Relaxed crystal structures

BaMgSnBi (I4/mmm), relaxed in r2SCAN+rVV10:
{"group": "I4/mmm", "cell": {"a": 4.549, "c": 25.829}, "sites": [["Ba", "4e", 0, 0, 0.1119], ["Mg", "4d", 0, 0.5, 0.25], ["Sn", "4c", 0, 0.5, 0], ["Bi", "4e", 0, 0, 0.3216]]}

Li5Sn2Bi (P4/mmm), relaxed in r2SCAN+rVV10:
{"group": "P4/mmm", "cell": {"a": 4.629, "c": 7.252}, "sites": [["Sn", "1a", 0, 0, 0], ["Sn", "1c", 0.5, 0.5, 0], ["Bi", "1b", 0, 0, 0.5], ["Li", "1d", 0.5, 0.5, 0.5], ["Li", "4i", 0, 0.5, 0.25]]}

Na5Sn2Bi (P4/mmm), relaxed in r2SCAN+rVV10:
{"group": "P4/mmm", "cell": {"a": 4.823, "c": 9.049}, "sites": [["Sn", "1a", 0, 0, 0], ["Sn", "1c", 0.5, 0.5, 0], ["Bi", "1b", 0, 0, 0.5], ["Na", "1d", 0.5, 0.5, 0.5], ["Na", "4i", 0, 0.5, 0.2489]]}

SrZnSnBi (I4/mmm), relaxed in r2SCAN:
{"group": "I4/mmm", "cell": {"a": 4.406, "c": 24.138}, "sites": [["Sr", "4e", 0, 0, 0.1147], ["Zn", "4d", 0, 0.5, 0.25], ["Sn", "4c", 0, 0.5, 0], ["Bi", "4e", 0, 0, 0.3234]]}

BaMgSnBi (P4/nmm), relaxed in r2SCAN+rVV10:
{"group": "P4/nmm", "origin": 2, "cell": {"a": 4.555, "c": 12.926}, "sites": [["Sn", "2a", 0.75, 0.25, 0], ["Mg", "2b", 0.75, 0.25, 0.5], ["Ba", "2c", 0.25, 0.25, 0.2248], ["Bi", "2c", 0.25, 0.25, 0.6429]]}

LiLaSnBi (P4/nmm), relaxed in r2SCAN+rVV10:
{"group": "P4/nmm", "origin": 2, "cell": {"a": 4.382, "c": 11.499}, "sites": [["Sn", "2a", 0.75, 0.25, 0], ["Li", "2b", 0.75, 0.25, 0.5], ["La", "2c", 0.25, 0.25, 0.24], ["Bi", "2c", 0.25, 0.25, 0.6585]]}

BaMnSnBi (I4/mmm), relaxed in r2SCAN+rVV10:
{"group": "I4/mmm", "cell": {"a": 4.449, "c": 25.617}, "sites": [["Ba", "4e", 0, 0, 0.1134], ["Mn", "4d", 0, 0.5, 0.25], ["Sn", "4c", 0, 0.5, 0], ["Bi", "4e", 0, 0, 0.318]]}

Li5Sn2Bi (P4/nmm), relaxed in r2SCAN:
{"group": "P4/nmm", "origin": 2, "cell": {"a": 4.343, "c": 16.87}, "sites": [["Li", "2a", 0.75, 0.25, 0], ["Sn", "2c", 0.25, 0.25, 0.125], ["Sn", "2c", 0.25, 0.25, 0.8567], ["Li", "4f", 0.75, 0.25, 0.2627], ["Bi", "2c", 0.25, 0.25, 0.3859], ["Li", "2c", 0.25, 0.25, 0.6155], ["Li", "2b", 0.75, 0.25, 0.5]]}

LiYSnBi (P4/nmm), relaxed in r2SCAN:
{"group": "P4/nmm", "origin": 2, "cell": {"a": 4.286, "c": 10.993}, "sites": [["Sn", "2a", 0.75, 0.25, 0], ["Li", "2b", 0.75, 0.25, 0.5], ["Y", "2c", 0.25, 0.25, 0.2336], ["Bi", "2c", 0.25, 0.25, 0.6703]]}

LiY2MgSn2Bi2 (P-4m2), relaxed in r2SCAN:
{"group": "P-4m2", "cell": {"a": 4.295, "c": 11.333}, "sites": [["Sn", "1a", 0, 0, 0], ["Sn", "1b", 0.5, 0.5, 0], ["Li", "1c", 0.5, 0.5, 0.5], ["Mg", "1d", 0, 0, 0.5], ["Y", "2g", 0, 0.5, 0.2191], ["Bi", "2g", 0, 0.5, 0.6743]]}

LiY2MgSn2Bi2 (P-4m2), relaxed in r2SCAN+rVV10:
{"group": "P-4m2", "cell": {"a": 4.28, "c": 11.245}, "sites": [["Sn", "1a", 0, 0, 0], ["Sn", "1b", 0.5, 0.5, 0], ["Li", "1c", 0.5, 0.5, 0.5], ["Mg", "1d", 0, 0, 0.5], ["Y", "2g", 0, 0.5, 0.22], ["Bi", "2g", 0, 0.5, 0.6753]]}

CaYMg2Sn2Bi2 (P4mm), relaxed in r2SCAN:
{"group": "P4mm", "cell": {"a": 4.403, "c": 11.482}, "sites": [["Sn", "2c", 0.5, 0, 0], ["Y", "1a", 0, 0, 0.206], ["Bi", "1b", 0.5, 0.5, 0.3131], ["Mg", "2c", 0.5, 0, 0.49], ["Bi", "1a", 0, 0, 0.6592], ["Ca", "1b", 0.5, 0.5, 0.7798]]}

Li3Y4MgSn4Bi4 (P-42m), relaxed in r2SCAN+rVV10:
{"group": "P-42m", "cell": {"a": 6.02, "c": 11.226}, "sites": [["Sn", "1a", 0, 0, 0], ["Sn", "1d", 0.5, 0.5, 0], ["Sn", "2e", 0.5, 0, 0], ["Mg", "1c", 0, 0, 0.5], ["Li", "1b", 0.5, 0.5, 0.5], ["Li", "2f", 0.5, 0, 0.5], ["Y", "4n", 0.2481, 0.2481, 0.2261], ["Bi", "4n", 0.2527, 0.2527, 0.6725]]}

Li3Y4MgSn4Bi4 (Amm2), relaxed in r2SCAN+rVV10:
{"group": "Amm2", "cell": {"a": 4.441, "b": 4.452, "c": 41.912}, "sites": [["Sn", "2a", 0, 0, -0.0006], ["Sn", "2b", 0.5, 0, 0.5], ["Li", "2a", 0, 0, 0.5501], ["Li", "2b", 0.5, 0, 0.0498], ["Sn", "2a", 0, 0, 0.0982], ["Sn", "2b", 0.5, 0, 0.6005], ["Mg", "2a", 0, 0, 0.6485], ["Li", "2b", 0.5, 0, 0.148], ["Bi", "2a", 0, 0, 0.2032], ["Y", "2b", 0.5, 0, 0.713], ["Y", "2a", 0, 0, 0.2846], ["Bi", "2b", 0.5, 0, 0.7844], ["Bi", "2a", 0, 0, 0.3591], ["Y", "2b", 0.5, 0, 0.8586], ["Y", "2a", 0, 0, 0.4363], ["Bi", "2b", 0.5, 0, 0.9321]]}

Li3Y4MgSn4Bi4 (P-4m2), relaxed in r2SCAN+rVV10:
{"group": "P-4m2", "cell": {"a": 4.265, "c": 22.285}, "sites": [["Li", "1a", 0, 0, 0], ["Li", "1b", 0.5, 0.5, 0], ["Li", "1c", 0.5, 0.5, 0.5], ["Mg", "1d", 0, 0, 0.5], ["Sn", "2e", 0, 0, 0.2472], ["Sn", "2f", 0.5, 0.5, 0.2469], ["Y", "2g", 0, 0.5, 0.132], ["Bi", "2g", 0, 0.5, 0.916], ["Y", "2g", 0, 0.5, 0.6416], ["Bi", "2g", 0, 0.5, 0.4111]]}
